Relaxed surfaces of PON (I212121)

Miller indices refer to the conventional cell with roughly a = 4.6 Å, b = 4.6 Å, c = 7.0 Å. A slab's termination, or an adsorbate's site, needn't be the most stable one. Unless it was free, the lattice is the bulk crystal's, which may come from another functional.

A (011) slab (16 N, 16 O and 16 P atoms), relaxed in r2SCAN:
48
Lattice="4.7746 0 0 0 8.3145 0 0 0 28.6718" pbc="T T F"
O 4.473 4.111 6.097
P 4.743 4.874 7.296
N 3.992 6.332 7.522
N 1.525 5.201 7.626
P 2.497 6.334 7.836
O 1.99 7.689 8.503
O 4.259 4.011 8.635
N 1.232 2.738 9.973
P 0.01 3.699 10.071
P 2.215 7.765 10.128
O 2.877 0.861 10.358
N 3.236 6.603 10.353
O 0.535 5.13 10.626
P 2.401 2.315 10.896
N 0.857 7.684 10.887
N 3.638 3.243 11.04
P 4.626 6.492 11.052
O 1.872 1.987 12.376
O 4.278 6.312 12.586
N 1.459 5.15 13.713
N 3.601 0.778 13.851
P 2.436 1.826 13.863
P 0.197 6.032 13.981
O 3.089 3.243 14.207
O 0.702 7.465 14.465
P 2.585 4.675 14.691
P 0.049 0.567 14.808
N 1.213 1.615 14.821
N 3.846 5.557 14.959
O 1.891 4.396 16.086
O 4.259 0.406 16.295
P 2.239 4.215 17.62
N 1.251 7.464 17.632
P 0.014 0.078 17.776
N 3.245 3.023 17.785
O 2.922 5.577 18.045
O 0.49 1.532 18.314
N 0.849 4.104 18.319
P 4.602 2.943 18.543
P 2.397 7.009 18.601
N 3.62 7.97 18.699
O 1.871 6.697 20.037
O 4.378 3.019 20.169
P 0.109 4.373 20.836
N 3.912 5.507 21.046
N 1.605 4.376 21.15
P 2.356 5.833 21.376
O 2.085 6.597 22.574
